Relaxed surfaces of K2SnBi (P21/m)

Miller indices refer to the conventional cell with roughly a = 13.5 Å, b = 6.5 Å, c = 6.8 Å, beta = 90.2°. A slab's termination, or an adsorbate's site, needn't be the most stable one. Unless it was free, the lattice is the bulk crystal's, which may come from another functional.

A (10-1) slab (8 Bi, 16 K and 8 Sn atoms), relaxed in r2SCAN:
32
Lattice="6.6162 0 0 0 15.034 0 0 0 26.9786" pbc="T T F"
K 4.962 2.028 7.91
K 4.962 7.581 8.386
Bi 1.654 0.812 8.94
K 1.654 4.378 9.001
K 4.962 13.346 9.139
Sn 0.194 10.289 9.646
Sn 3.114 10.289 9.646
Bi 1.654 7.661 10.164
Bi 4.962 4.282 10.625
Sn 3.47 1.663 11.268
Sn 6.455 1.663 11.268
K 1.654 13.187 11.465
Bi 4.962 11.124 11.941
K 4.962 7.592 12.254
K 1.654 4.996 12.658
K 1.654 9.645 13.161
K 4.962 14.208 13.817
K 4.962 3.824 14.321
K 1.654 1.228 14.724
Bi 1.654 12.729 15.037
K 4.962 10.666 15.514
Sn 0.162 7.156 15.71
Sn 3.146 7.156 15.71
Bi 1.654 4.537 16.354
Bi 4.962 1.158 16.814
Sn 3.502 13.564 17.332
Sn 6.422 13.564 17.332
K 1.654 10.507 17.839
K 4.962 4.441 17.978
Bi 4.962 8.008 18.039
K 1.654 1.238 18.592
K 1.654 6.791 19.069

A (101) slab (8 Bi, 16 K and 8 Sn atoms), relaxed in r2SCAN:
32
Lattice="6.6162 0 0 0 15.0118 0 0 0 27.1872" pbc="T T F"
K 1.654 10.142 8.004
K 1.654 4.896 8.403
Bi 4.962 11.418 8.95
K 4.962 7.81 9.104
K 1.654 13.605 9.443
Sn 0.073 1.905 9.693
Sn 3.235 1.905 9.693
Bi 4.962 4.4 10.187
Bi 1.654 7.976 10.751
Sn 3.474 10.39 11.429
Sn 6.45 10.39 11.429
K 4.962 14.098 11.463
Bi 1.654 1.003 12.142
K 1.654 4.542 12.256
K 4.962 6.988 12.791
K 4.962 2.589 13.347
K 1.654 12.86 13.84
K 1.654 8.46 14.396
K 4.962 10.906 14.932
Bi 4.962 14.446 15.045
K 1.654 1.35 15.724
Sn 0.166 5.058 15.758
Sn 3.142 5.058 15.758
Bi 4.962 7.473 16.436
Bi 1.654 11.048 17
Sn 3.381 13.543 17.494
Sn 6.544 13.543 17.494
K 4.962 1.844 17.744
K 1.654 7.638 18.083
Bi 1.654 4.03 18.237
K 4.962 10.552 18.785
K 4.962 5.306 19.183

A (101) slab (8 Bi, 16 K and 8 Sn atoms), relaxed in r2SCAN:
32
Lattice="6.6162 0 0 0 15.0118 0 0 0 27.1872" pbc="T T F"
K 1.654 10.17 8.043
K 1.654 4.611 8.447
Bi 4.962 11.406 8.952
K 4.962 7.8 9.084
K 1.654 13.782 9.274
Sn 3.473 1.861 9.751
Sn 6.451 1.861 9.751
Bi 4.962 4.481 10.237
Bi 1.654 7.953 10.743
Sn 3.454 10.367 11.419
Sn 6.471 10.367 11.419
K 4.962 13.971 11.554
Bi 1.654 1.02 12.062
K 1.654 4.555 12.262
K 4.962 7.001 12.808
K 4.962 2.56 13.339
K 1.654 12.889 13.848
K 1.654 8.447 14.38
K 4.962 10.894 14.926
Bi 4.962 14.428 15.125
K 1.654 1.478 15.633
Sn 0.145 5.082 15.768
Sn 3.163 5.082 15.768
Bi 4.962 7.496 16.444
Bi 1.654 10.968 16.95
Sn 0.165 13.587 17.436
Sn 3.143 13.587 17.436
K 4.962 1.667 17.913
K 1.654 7.648 18.103
Bi 1.654 4.043 18.236
K 4.962 10.838 18.74
K 4.962 5.278 19.144

A (001) slab (8 Bi, 16 K and 8 Sn atoms), relaxed in r2SCAN:
32
Lattice="6.6162 0 0 0 13.3843 0 0 0 30.8823" pbc="T T F"
K 4.962 2.079 8.115
K 1.654 4.633 8.216
Bi 1.654 1.398 9.569
Bi 4.962 5.327 9.595
K 4.962 12.627 10.899
K 1.654 7.208 11.015
Sn 3.476 3.213 11.29
Sn 6.448 3.213 11.29
Sn 0.176 10.078 12.807
Sn 3.132 10.078 12.807
K 1.654 0.155 13.037
K 4.962 6.796 13.022
Bi 4.962 11.911 14.42
K 1.654 4.433 14.504
Bi 1.654 8.031 14.518
K 4.962 2.172 14.651
K 1.654 11.163 16.231
Bi 4.962 5.304 16.364
K 4.962 8.901 16.378
Bi 1.654 1.423 16.462
K 4.962 13.179 17.846
K 1.654 6.539 17.86
Sn 3.484 3.256 18.075
Sn 6.44 3.256 18.075
Sn 0.168 10.122 19.592
Sn 3.14 10.122 19.592
K 4.962 6.126 19.868
K 1.654 0.707 19.983
Bi 1.654 8.008 21.287
Bi 4.962 11.937 21.313
K 4.962 8.702 22.666
K 1.654 11.256 22.767

A (100) slab (4 Bi, 8 K and 4 Sn atoms), relaxed in r2SCAN:
16
Lattice="6.6162 0 0 0 6.8226 0 0 0 28.5241" pbc="T T F"
K 4.962 2.513 8.085
Bi 4.962 5.812 9.029
K 1.654 0.569 9.785
Sn 0.177 4.099 10.786
Sn 3.131 4.099 10.786
K 4.962 0.911 12.035
Bi 1.654 5.725 12.891
K 4.962 4.517 14.221
K 1.654 2.33 14.303
Bi 4.962 1.122 15.633
K 1.654 5.936 16.489
Sn 3.485 2.748 17.738
Sn 6.439 2.748 17.738
K 4.962 6.278 18.739
Bi 1.654 1.035 19.495
K 1.654 4.334 20.439
